Relaxed surfaces of CuGaS2 (I-42d)

Miller indices refer to the conventional cell with roughly a = 5.4 Å, c = 10.5 Å. A slab's termination, or an adsorbate's site, needn't be the most stable one. Unless it was free, the lattice is the bulk crystal's, which may come from another functional.

A (110) slab with H added as an adsorbate (6 Cu, 6 Ga, 1 H and 12 S atoms, net moment 1 μB), relaxed in r2SCAN with the first 12 atoms held:
25
Lattice="6.4632 0 0 -2.0866 6.1171 0 0 0 23.5423" pbc="T T F"
S 2.218 5.298 5.484
S 0.005 2.284 5.83
Ga 6.07 0.119 6.32
Cu 1.974 3.283 6.329
Cu 1.378 6.01 7.479
Ga -1.005 3.081 7.702
S -0.903 5.366 7.685
S 3.326 2.217 7.751
S 2.261 5.296 9.535
Cu -2.043 6.114 9.543
S 0.053 2.292 9.602
Ga 2.238 2.998 9.621
S -0.984 5.329 11.441
Ga 1.19 6.055 11.434
S 3.319 2.25 11.492
Cu -0.992 3.021 11.502
S 0.11 2.267 13.331
S 2.281 5.281 13.31
Ga -1.987 6.095 13.391
Cu 2.332 2.948 13.466
Cu 3.018 0.199 14.786
S 3.422 2.267 15.271
Ga -0.895 2.989 15.337
S -1.006 5.319 15.257
H -0.029 2.586 16.543

A (110) slab with H added as an adsorbate (6 Cu, 6 Ga, 1 H and 12 S atoms, net moment 1 μB), relaxed in r2SCAN with the first 12 atoms held:
25
Lattice="6.4632 0 0 -2.0866 6.1171 0 0 0 23.5423" pbc="T T F"
S 2.218 5.298 5.484
S 0.005 2.284 5.83
Ga 6.07 0.119 6.32
Cu 1.974 3.283 6.329
Cu 1.378 6.01 7.479
Ga -1.005 3.081 7.702
S -0.903 5.366 7.685
S 3.326 2.217 7.751
S 2.261 5.296 9.535
Cu -2.043 6.114 9.543
S 0.053 2.292 9.602
Ga 2.238 2.998 9.621
Ga 1.159 6.045 11.413
S 3.357 2.224 11.456
Cu -0.911 3.048 11.549
S -1.015 5.347 11.469
Cu 2.402 3.127 13.305
S 2.239 5.396 13.333
Ga 0.072 0.067 13.4
S 0.157 2.332 13.472
Ga 4.613 3.108 14.541
Cu 2.981 0.021 15.008
S -1.157 5.261 15.275
S 4.077 1.53 16.261
H 3.069 2.284 16.737

A (110) slab with H added as an adsorbate (6 Cu, 6 Ga, 1 H and 12 S atoms, net moment 1 μB), relaxed in r2SCAN with the first 12 atoms held:
25
Lattice="6.4632 0 0 -2.0866 6.1171 0 0 0 23.5423" pbc="T T F"
S 2.218 5.298 5.484
S 0.005 2.284 5.83
Ga 6.07 0.119 6.32
Cu 1.974 3.283 6.329
Cu 1.378 6.01 7.479
Ga -1.005 3.081 7.702
S -0.903 5.366 7.685
S 3.326 2.217 7.751
S 2.261 5.296 9.535
Cu -2.043 6.114 9.543
S 0.053 2.292 9.602
Ga 2.238 2.998 9.621
Ga 3.247 0.004 11.361
S 3.26 2.255 11.516
Cu 5.423 3.038 11.496
S -0.996 5.343 11.453
S 2.299 5.278 13.174
Ga 0.033 0.023 13.332
S 0.09 2.323 13.426
Cu 1.892 3.399 14.557
Ga 4.884 3.049 14.748
Cu 1.012 5.79 15.024
S -1.25 5.231 15.257
S 3.236 1.901 15.569
H 1.511 4.415 15.76

A (110) slab with H added as an adsorbate (6 Cu, 6 Ga, 1 H and 12 S atoms, net moment 1 μB), relaxed in r2SCAN with the first 12 atoms held:
25
Lattice="6.4632 0 0 -2.0866 6.1171 0 0 0 23.5423" pbc="T T F"
S 2.218 5.298 5.484
S 0.005 2.284 5.83
Ga 6.07 0.119 6.32
Cu 1.974 3.283 6.329
Cu 1.378 6.01 7.479
Ga -1.005 3.081 7.702
S -0.903 5.366 7.685
S 3.326 2.217 7.751
S 2.261 5.296 9.535
Cu -2.043 6.114 9.543
S 0.053 2.292 9.602
Ga 2.238 2.998 9.621
Ga 1.19 6.062 11.413
S 3.325 2.224 11.454
S -0.989 5.371 11.471
Cu -0.948 3.067 11.567
S 2.283 5.435 13.336
Ga 0.118 0.076 13.422
S 0.279 2.359 13.431
H 4.116 3.578 13.375
Cu 2.56 3.075 13.67
Ga 5.051 3.258 14.742
Cu 3.047 0.289 14.842
S -1.005 5.419 15.322
S 3.357 2.248 15.751

A (110) slab (6 Cu, 6 Ga and 12 S atoms), relaxed in HSE06+D4 with the first 12 atoms held:
24
Lattice="6.4632 0 0 -2.0866 6.1171 0 0 0 23.5423" pbc="T T F"
S 2.218 5.298 5.484
S 0.005 2.284 5.83
Ga 6.07 0.119 6.32
Cu 1.974 3.283 6.329
Cu 1.378 6.01 7.479
Ga -1.005 3.081 7.702
S -0.903 5.366 7.685
S 3.326 2.217 7.751
S 2.261 5.296 9.535
Cu -2.043 6.114 9.543
S 0.053 2.292 9.602
Ga 2.238 2.998 9.621
S -0.971 5.364 11.432
Ga 1.197 6.067 11.393
S 3.297 2.231 11.48
Cu -1.009 3.067 11.477
S 2.301 5.292 13.233
Ga 0.041 0.027 13.302
S 0.131 2.301 13.336
Cu 2.38 2.967 13.517
Cu 3.044 0.22 14.693
Ga 5.041 3.179 14.695
S -1.048 5.341 15.168
S 3.267 2.269 15.514

A (110) slab with H added as an adsorbate (6 Cu, 6 Ga, 1 H and 12 S atoms, net moment 1 μB), relaxed in HSE06+D4 with the first 12 atoms held:
25
Lattice="6.4632 0 0 -2.0866 6.1171 0 0 0 23.5423" pbc="T T F"
S 2.218 5.298 5.484
S 0.005 2.284 5.83
Ga 6.07 0.119 6.32
Cu 1.974 3.283 6.329
Cu 1.378 6.01 7.479
Ga -1.005 3.081 7.702
S -0.903 5.366 7.685
S 3.326 2.217 7.751
S 2.261 5.296 9.535
Cu -2.043 6.114 9.543
S 0.053 2.292 9.602
Ga 2.238 2.998 9.621
S -0.975 5.338 11.436
Ga 1.179 6.071 11.387
S 3.319 2.24 11.459
Cu -0.99 3.038 11.489
S 0.129 2.259 13.313
S 2.283 5.313 13.261
Ga -1.993 6.107 13.343
Cu 2.355 2.981 13.418
Cu 3.024 0.17 14.787
S 3.47 2.234 15.195
S -1.031 5.297 15.211
Ga -0.846 2.981 15.283
H -0.005 2.599 16.522
